Relaxed surfaces of Nb3Al (Pm-3n)

Miller indices refer to the conventional cell with roughly a = 5.2 Å. A slab's termination, or an adsorbate's site, needn't be the most stable one. Unless it was free, the lattice is the bulk crystal's, which may come from another functional.

A (100) slab (6 Al and 18 Nb atoms), relaxed in r2SCAN with the first 8 atoms held:
24
Lattice="5.1845 0 0 0 5.1845 0 0 0 29.0373" pbc="T T F"
Nb 0 2.592 12.574
Nb 1.296 0 13.871
Nb 3.888 0 13.871
Al 2.592 2.592 13.871
Nb 0 2.592 15.167
Al 0 0 16.463
Nb 2.592 1.296 16.463
Nb 2.592 3.888 16.463
Nb 0 2.592 7.489
Al 2.592 2.592 8.68
Nb 1.25 0 8.764
Nb 3.935 0 8.764
Nb 0 2.592 9.904
Al 0 0 11.313
Nb 2.592 1.285 11.274
Nb 2.592 3.899 11.274
Nb 0 2.592 17.718
Al 2.592 2.592 18.991
Nb 1.3 0 19.073
Nb 3.885 0 19.073
Nb 0 2.592 20.463
Nb 2.592 1.338 21.476
Nb 2.592 3.846 21.476
Al 0 0 21.597

A (100) slab (12 Al and 36 Nb atoms), relaxed in r2SCAN:
48
Lattice="7.3319 0 0 0 7.3319 0 0 0 30.3334" pbc="T T F"
Nb 1.833 1.833 7.495
Al 3.658 0.008 8.688
Al 0.008 3.658 8.688
Nb 6.52 0.949 8.825
Nb 4.478 2.717 8.825
Nb 2.717 4.478 8.825
Nb 0.949 6.52 8.825
Nb 5.499 5.499 9.855
Nb 1.833 1.833 9.961
Nb 4.598 0.897 11.253
Nb 6.4 2.769 11.253
Al 3.678 3.678 11.34
Nb 0.897 4.598 11.253
Nb 2.769 6.4 11.253
Al 7.32 7.32 11.34
Nb 1.833 1.833 12.617
Nb 5.499 5.499 12.577
Al 3.664 0.002 13.858
Nb 6.405 0.927 13.879
Nb 4.593 2.739 13.879
Al 0.002 3.664 13.858
Nb 2.739 4.593 13.879
Nb 0.927 6.405 13.879
Nb 5.499 5.499 15.142
Nb 1.833 1.833 15.191
Nb 4.593 0.927 16.454
Nb 6.405 2.739 16.454
Al 3.668 3.668 16.475
Nb 0.927 4.593 16.454
Nb 2.739 6.405 16.454
Al 7.33 7.33 16.475
Nb 5.499 5.499 17.716
Nb 1.833 1.833 17.756
Al 3.654 0.012 18.993
Al 0.012 3.654 18.993
Nb 6.435 0.932 19.08
Nb 4.563 2.734 19.08
Nb 2.734 4.563 19.08
Nb 0.932 6.435 19.08
Nb 5.499 5.499 20.372
Nb 1.833 1.833 20.478
Nb 4.615 0.812 21.509
Nb 6.383 2.854 21.509
Nb 0.812 4.615 21.509
Nb 2.854 6.383 21.509
Al 3.674 3.674 21.645
Al 7.324 7.324 21.645
Nb 5.499 5.499 22.838

A (211) slab (10 Al and 30 Nb atoms), relaxed in r2SCAN:
40
Lattice="7.3319 0 0 0 8.9798 0 0 0 24.3045" pbc="T T F"
Nb 2.69 3.8 7.649
Nb 4.642 8.289 7.649
Nb 1.936 0.549 8.019
Al 0 2.893 8.015
Nb 5.396 5.039 8.019
Al 0 7.383 8.015
Nb 4.448 2.254 8.522
Nb 2.884 6.744 8.522
Nb 6.38 0.725 9.5
Nb 0.951 5.215 9.5
Nb 1.887 2.217 9.972
Nb 5.445 6.707 9.972
Al 3.649 4.478 10.139
Al 3.683 8.968 10.139
Nb 6.383 3.758 10.54
Nb 0.949 8.247 10.54
Nb 4.615 2.228 11.626
Nb 2.717 6.718 11.626
Al 0 1.497 12.152
Nb 1.762 3.742 12.152
Al 0 5.987 12.152
Nb 5.57 8.231 12.152
Nb 2.717 0.765 12.679
Nb 4.615 5.255 12.679
Nb 6.383 3.726 13.764
Nb 0.949 8.215 13.764
Al 3.649 3.005 14.166
Al 3.683 7.495 14.166
Nb 5.445 0.776 14.332
Nb 1.887 5.266 14.332
Nb 0.951 2.268 14.804
Nb 6.38 6.758 14.804
Nb 2.884 0.739 15.782
Nb 4.448 5.229 15.782
Al 0 0.1 16.29
Nb 5.396 2.444 16.285
Al 0 4.59 16.29
Nb 1.936 6.934 16.285
Nb 2.69 3.684 16.656
Nb 4.642 8.173 16.656

A (111) slab (16 Al and 48 Nb atoms), relaxed in r2SCAN:
64
Lattice="7.3319 0 0 0 12.6993 0 0 0 26.753" pbc="T T F"
Al 7.322 0.002 7.656
Nb 4.366 0.582 8.284
Nb 1.958 2.279 8.313
Nb 4.661 3.428 8.307
Nb 0.656 6.941 8.341
Nb 5.724 8.672 8.302
Nb 0.987 9.861 8.319
Al 0 4.233 9.004
Al 3.664 10.584 9.025
Nb 2.833 4.694 9.627
Nb 5.51 6.46 9.624
Nb 2.645 7.899 9.64
Nb 1.868 0.076 9.661
Nb 6.326 1.577 9.666
Nb 6.461 11.045 9.675
Al 3.665 2.111 10.514
Al 0 8.475 10.538
Nb 0.952 2.62 11.099
Nb 5.44 4.242 11.073
Nb 0.933 5.872 11.083
Nb 4.605 8.946 11.081
Nb 1.795 10.569 11.114
Nb 4.603 12.208 11.106
Al 0.009 0.001 11.909
Al 3.658 6.35 11.892
Nb 2.699 3.739 12.626
Nb 2.756 0.469 12.655
Nb 5.532 2.125 12.656
Nb 6.379 6.846 12.655
Nb 1.898 8.475 12.653
Nb 6.402 10.09 12.684
Al 7.315 4.243 13.371
Al 3.683 10.573 13.382
Nb 0.91 1.648 14.098
Nb 4.596 4.726 14.069
Nb 1.768 6.341 14.1
Nb 4.619 7.969 14.098
Nb 0.967 11.077 14.127
Nb 5.466 12.691 14.097
Al 3.657 2.116 14.844
Al 0.008 8.466 14.861
Nb 6.395 2.608 15.647
Nb 1.871 4.246 15.639
Nb 6.393 5.87 15.672
Nb 2.733 8.944 15.67
Nb 5.558 10.574 15.68
Nb 2.714 12.196 15.654
Al 0.001 0.006 16.239
Al 3.666 6.341 16.216
Nb 4.672 0.54 17.087
Nb 1.798 2.04 17.092
Nb 4.537 3.771 17.078
Nb 1.021 6.916 17.113
Nb 5.488 8.356 17.129
Nb 0.833 10.122 17.126
Al 0.002 4.232 17.728
Al 3.666 10.582 17.749
Nb 2.679 4.955 18.434
Nb 3.01 7.875 18.412
Nb 6.337 11.388 18.446
Nb 1.708 12.537 18.44
Nb 6.632 1.534 18.469
Nb 5.274 6.144 18.451
Al 3.676 2.115 19.097

A (210) slab (20 Al and 60 Nb atoms), relaxed in r2SCAN:
80
Lattice="5.1845 0 0 0 23.1856 0 0 0 26.3728" pbc="T T F"
Al 0 23.076 7.59
Nb 0 4.632 8.165
Nb 0 16.259 8.151
Al 2.592 3.367 8.53
Al 2.592 15.006 8.517
Nb 2.592 0.378 8.574
Nb 2.592 11.914 8.614
Nb 2.592 6.212 8.655
Nb 1.388 9.266 8.746
Nb 3.796 9.266 8.746
Nb 2.592 17.824 8.657
Nb 1.351 20.87 8.736
Nb 3.833 20.87 8.736
Nb 0 2.32 9.123
Nb 0 13.992 9.183
Al 0 6.92 9.751
Al 0 18.516 9.77
Nb 0 11.549 10.18
Nb 0 0.019 10.34
Nb 2.592 1.695 10.847
Nb 1.315 4.618 10.808
Nb 3.87 4.618 10.808
Nb 2.592 7.536 10.799
Nb 2.592 13.266 10.772
Nb 1.312 16.196 10.812
Nb 3.872 16.196 10.812
Nb 2.592 19.12 10.822
Al 2.592 10.428 10.965
Al 2.592 22.029 10.971
Nb 0 9.229 11.465
Nb 0 20.819 11.487
Al 0 2.34 12.027
Al 0 13.901 12.001
Nb 0 6.914 12.623
Nb 0 18.52 12.639
Nb 2.592 2.925 13.137
Nb 2.592 14.527 13.119
Nb 1.292 0.016 13.202
Nb 3.892 0.016 13.202
Al 2.592 5.796 13.186
Nb 2.592 8.668 13.236
Nb 1.292 11.577 13.171
Nb 3.892 11.577 13.171
Al 2.592 17.389 13.186
Nb 2.592 20.251 13.254
Nb 0 4.679 13.75
Nb 0 16.259 13.734
Al 0 9.253 14.345
Al 0 20.877 14.372
Nb 0 2.364 14.907
Nb 0 13.96 14.886
Al 2.592 1.165 15.408
Al 2.592 12.75 15.402
Nb 2.592 9.898 15.526
Nb 2.592 4.057 15.574
Nb 1.315 6.975 15.564
Nb 3.87 6.975 15.564
Nb 2.592 15.658 15.551
Nb 1.312 18.583 15.561
Nb 3.872 18.583 15.561
Nb 2.592 21.512 15.601
Nb 0 11.574 16.033
Nb 0 0.043 16.192
Al 0 4.673 16.622
Al 0 16.262 16.602
Nb 0 20.787 17.19
Nb 0 9.272 17.25
Nb 1.388 2.326 17.627
Nb 3.796 2.326 17.627
Nb 1.351 13.909 17.637
Nb 3.833 13.909 17.637
Nb 2.592 5.381 17.718
Nb 2.592 16.955 17.715
Al 2.592 8.226 17.843
Nb 2.592 11.215 17.799
Nb 2.592 22.864 17.759
Al 2.592 19.773 17.856
Nb 0 6.96 18.208
Nb 0 18.519 18.222
Al 0 11.702 18.783

A (310) slab (28 Al and 84 Nb atoms), relaxed in r2SCAN:
112
Lattice="5.1845 0 0 0 32.7894 0 0 0 26.2563" pbc="T T F"
Nb 1.366 30.268 7.718
Nb 3.818 30.268 7.718
Nb 2.592 16.932 7.839
Nb 2.592 0.104 7.941
Nb 0 4.46 7.993
Nb 0 21.032 8.045
Al 2.592 3.177 8.194
Al 2.592 19.729 8.157
Al 0 11.299 8.285
Al 0 27.824 8.339
Nb 0 18.532 8.644
Nb 0 2.08 8.728
Nb 2.592 5.949 8.688
Nb 2.592 22.52 8.723
Nb 1.358 8.957 9.14
Nb 3.827 8.957 9.14
Nb 2.592 11.641 9.329
Nb 1.355 25.433 9.256
Nb 3.83 25.433 9.256
Nb 0 16.07 9.442
Nb 2.592 28.206 9.394
Nb 0 32.322 9.425
Al 2.592 14.722 9.711
Al 0 6.491 9.88
Al 0 22.984 9.964
Al 2.592 31.093 10.048
Nb 2.592 17.636 10.124
Nb 2.592 1.173 10.215
Nb 0 13.477 10.156
Nb 0 29.841 10.373
Nb 1.308 4.055 10.62
Nb 3.877 4.055 10.62
Nb 1.291 20.519 10.608
Nb 3.894 20.519 10.608
Nb 2.592 6.953 11
Nb 0 11.047 11.023
Nb 2.592 23.39 11.088
Nb 0 27.474 11.195
Al 0 1.624 11.519
Al 2.592 9.809 11.51
Al 0 18.059 11.458
Nb 2.592 12.666 11.734
Al 2.592 26.26 11.655
Nb 0 8.55 11.875
Nb 0 25.012 11.954
Nb 2.592 29.091 12.064
Nb 1.279 15.543 12.172
Nb 3.906 15.543 12.172
Nb 1.292 31.95 12.38
Nb 3.893 31.95 12.38
Nb 2.592 18.467 12.639
Nb 2.592 2.094 12.702
Nb 0 6.104 12.724
Nb 0 22.522 12.793
Al 0 13.111 13.014
Al 2.592 4.918 13.128
Al 2.592 21.313 13.128
Al 0 29.515 13.242
Nb 0 3.733 13.532
Nb 0 20.105 13.464
Nb 2.592 7.743 13.555
Nb 2.592 24.159 13.618
Nb 1.292 10.676 13.877
Nb 3.893 10.676 13.877
Nb 1.279 27.083 14.084
Nb 3.906 27.083 14.084
Nb 2.592 13.535 14.192
Nb 0 17.614 14.302
Nb 0 1.286 14.381
Nb 2.592 29.96 14.523
Al 2.592 16.366 14.602
Al 2.592 0.028 14.746
Al 0 8.213 14.737
Al 0 24.568 14.799
Nb 0 15.152 15.061
Nb 2.592 19.237 15.169
Nb 0 31.579 15.233
Nb 2.592 2.883 15.256
Nb 1.308 5.782 15.637
Nb 3.877 5.782 15.637
Nb 1.291 22.107 15.648
Nb 3.894 22.107 15.648
Nb 0 12.786 15.884
Nb 2.592 8.664 16.041
Nb 2.592 24.991 16.132
Nb 0 29.149 16.1
Al 2.592 11.534 16.208
Al 0 19.642 16.292
Al 0 3.346 16.377
Al 2.592 27.904 16.545
Nb 0 10.304 16.832
Nb 0 26.556 16.815
Nb 2.592 14.421 16.863
Nb 2.592 30.985 16.927
Nb 1.355 17.193 17.001
Nb 3.83 17.193 17.001
Nb 1.358 0.88 17.116
Nb 3.827 0.88 17.116
Nb 0 7.757 17.528
Nb 2.592 20.107 17.534
Nb 2.592 3.888 17.569
Nb 0 24.094 17.613
Al 0 14.803 17.918
Al 0 31.327 17.971
Al 2.592 6.66 18.062
Al 2.592 22.897 18.099
Nb 0 21.595 18.211
Nb 0 5.377 18.263
Nb 2.592 9.733 18.315
Nb 2.592 25.695 18.418
Nb 1.366 12.359 18.539
Nb 3.818 12.359 18.539

A (110) slab (12 Al and 36 Nb atoms), relaxed in r2SCAN:
48
Lattice="5.1845 0 0 0 14.6639 0 0 0 25.7779" pbc="T T F"
Nb 1.307 12.809 7.757
Nb 3.877 12.809 7.757
Nb 0 0.91 8.375
Nb 2.592 2.586 8.445
Nb 2.592 10.103 8.383
Nb 0 8.447 8.489
Al 0 3.669 9.148
Al 2.592 7.364 9.175
Al 2.592 0.009 9.37
Al 0 10.989 9.414
Nb 2.592 4.509 10.068
Nb 0 6.499 10.083
Nb 2.592 11.911 10.211
Nb 0 13.738 10.158
Nb 1.284 1.883 11.018
Nb 3.901 1.883 11.018
Nb 1.299 9.135 11.084
Nb 3.885 9.135 11.084
Nb 0 4.635 11.863
Nb 2.592 6.414 11.853
Nb 0 11.941 12.101
Nb 2.592 13.719 12.08
Al 2.592 3.701 12.833
Al 0 0 12.889
Al 0 7.332 12.889
Al 2.592 10.963 12.945
Nb 2.592 0.945 13.698
Nb 0 2.723 13.677
Nb 2.592 8.25 13.925
Nb 0 10.029 13.915
Nb 1.299 5.529 14.694
Nb 3.885 5.529 14.694
Nb 1.284 12.781 14.76
Nb 3.901 12.781 14.76
Nb 0 0.926 15.62
Nb 2.592 2.753 15.566
Nb 0 8.165 15.695
Nb 2.592 10.155 15.71
Al 0 3.675 16.364
Al 2.592 14.655 16.408
Al 2.592 7.3 16.603
Al 0 10.995 16.63
Nb 0 6.217 17.289
Nb 2.592 12.078 17.333
Nb 2.592 4.561 17.395
Nb 0 13.754 17.403
Nb 1.307 1.855 18.021
Nb 3.877 1.855 18.021

A (221) slab (24 Al and 72 Nb atoms), relaxed in r2SCAN:
96
Lattice="11.5928 0 0 -4.6371 13.9114 0 0 0 25.1489" pbc="T T F"
Al 1.166 0.327 7.578
Nb 5.704 12.783 7.636
Nb 8.043 5.894 7.657
Nb 8.085 0.538 8.079
Nb 5.761 7.468 8.076
Nb -0.388 4.505 8.435
Nb 5.564 4.627 8.379
Al 2.413 4.696 8.396
Nb -2.8 11.568 8.401
Nb 3.187 11.575 8.403
Al 0.033 11.675 8.38
Nb 10.36 1.505 8.802
Nb 8.031 8.488 8.843
Nb 3.494 0.317 9.125
Nb 8.202 3.795 9.118
Nb 1.206 7.258 9.173
Nb 5.868 10.716 9.151
Al 5.851 1.933 9.261
Al 3.536 8.886 9.258
Nb 1.138 2.333 9.555
Nb -1.197 9.327 9.594
Nb -1.721 6.174 9.858
Nb 4.139 6.169 9.967
Nb -4.092 13.076 9.989
Nb 1.815 13.121 9.971
Al 7.013 6.194 10.162
Al 4.672 13.14 10.16
Nb 3.499 3.069 10.437
Nb 1.155 10.015 10.396
Nb 8.161 1.719 10.831
Nb 1.076 5.287 10.762
Nb 5.843 8.676 10.832
Nb -1.232 12.234 10.786
Al -1.16 3.482 10.898
Al -3.473 10.434 10.913
Nb 5.796 3.903 11.251
Nb 3.471 10.849 11.269
Nb 5.193 0.723 11.725
Al 2.334 0.783 11.716
Nb 11.082 0.803 11.742
Al 0.009 7.743 11.717
Nb 2.869 7.683 11.72
Nb 8.753 7.765 11.723
Nb 8.124 4.588 12.173
Nb 5.807 11.532 12.191
Nb 1.212 3.299 12.495
Nb -1.116 10.243 12.49
Al 3.483 5.03 12.578
Al 1.154 11.973 12.571
Nb 5.753 6.76 12.659
Nb 3.425 13.704 12.654
Nb -1.17 5.471 12.958
Nb -3.487 12.415 12.976
Al 6.94 2.308 13.433
Nb 9.785 2.288 13.407
Nb 4.081 2.368 13.424
Nb 7.477 9.238 13.426
Nb 1.768 9.32 13.429
Al 4.628 9.259 13.432
Nb 1.167 6.153 13.88
Nb -1.159 13.1 13.898
Al 8.11 6.569 14.236
Nb 1.113 1.373 14.318
Nb -1.206 8.327 14.317
Al 5.797 13.521 14.251
Nb 5.87 4.769 14.362
Nb 3.561 11.716 14.387
Nb 5.776 0.022 14.712
Nb 3.482 6.987 14.753
Al -0.035 3.863 14.989
Al -2.375 10.809 14.987
Nb 2.822 3.882 15.177
Nb 8.729 3.927 15.16
Nb 0.498 10.834 15.182
Nb 6.358 10.829 15.291
Nb 8.136 0.759 15.594
Nb 5.834 7.676 15.555
Al 3.424 1.158 15.888
Al 1.101 8.117 15.891
Nb 5.78 2.774 16.024
Nb -1.231 6.287 15.998
Nb 3.432 9.745 15.976
Nb -3.565 13.207 16.031
Nb 10.507 1.586 16.347
Nb 8.199 8.515 16.306
Nb 1.45 5.428 16.746
Nb 7.437 5.435 16.748
Nb 5.026 12.498 16.714
Al 4.604 5.328 16.769
Al 2.224 12.307 16.753
Nb -0.927 12.375 16.77
Nb 1.189 2.554 17.07
Nb -1.124 9.535 17.073
Nb -1.066 4.22 17.513
Nb -3.406 11.109 17.492
Al 8.108 2.765 17.571

A (321) slab (16 Al and 48 Nb atoms), relaxed in r2SCAN:
64
Lattice="8.9798 0 0 2.9933 11.1997 0 0 0 25.1721" pbc="T T F"
Nb 3.489 1.424 7.582
Al 1.336 3.176 7.827
Nb 8.281 9.954 7.803
Nb 0.817 0.396 7.921
Al 5.939 3.214 7.879
Nb 2.295 5.821 7.932
Nb 8.101 5.104 8.15
Nb 6.682 7.828 8.263
Nb 3.594 8.511 8.831
Nb 5.281 5.869 8.881
Nb 9.735 7.479 9.103
Nb 8.234 1.963 9.173
Al 5.911 10.39 9.207
Al 10.518 10.394 9.248
Nb 5.16 0.988 9.404
Nb 3.688 3.841 9.418
Nb 9.695 4.647 10.135
Nb 2.247 1.785 10.17
Nb 8.203 9.185 10.424
Nb 6.81 3.633 10.481
Al 2.98 6.379 10.556
Al 7.487 6.407 10.572
Nb 5.219 8.17 10.81
Nb 3.681 11.01 10.875
Nb 6.709 0.645 11.573
Nb 11.273 8.939 11.561
Al 4.485 2.417 11.866
Al 8.984 2.397 11.929
Nb 5.228 5.204 11.884
Nb 6.71 10.831 11.922
Nb 2.266 4.167 12.225
Nb 9.701 7.024 12.25
Nb 8.259 4.976 12.922
Nb 6.714 7.832 12.947
Nb 2.27 1.169 13.25
Al 8.976 9.603 13.243
Nb 3.752 6.796 13.288
Al 4.495 9.583 13.306
Nb 8.257 0.155 13.599
Nb 6.686 3.061 13.611
Nb 5.299 0.99 14.298
Nb 3.761 3.83 14.362
Al 5.999 5.621 14.616
Al 10.473 5.593 14.6
Nb 0.777 2.814 14.748
Nb 11.149 8.367 14.691
Nb 8.265 7.353 15.037
Nb 6.733 10.215 15.002
Nb 5.292 8.159 15.754
Nb 3.82 11.012 15.768
Al 7.442 1.606 15.924
Al 3.069 1.61 15.965
Nb 9.726 10.037 15.999
Nb 8.224 4.521 16.069
Nb 5.385 3.489 16.341
Nb 3.699 6.131 16.291
Nb 2.298 4.172 16.909
Nb 9.859 6.896 17.022
Nb 6.685 6.179 17.24
Nb 5.169 0.404 17.251
Al 3.041 8.786 17.293
Al 7.644 8.824 17.345
Nb 0.699 2.046 17.37
Nb 5.491 10.576 17.59
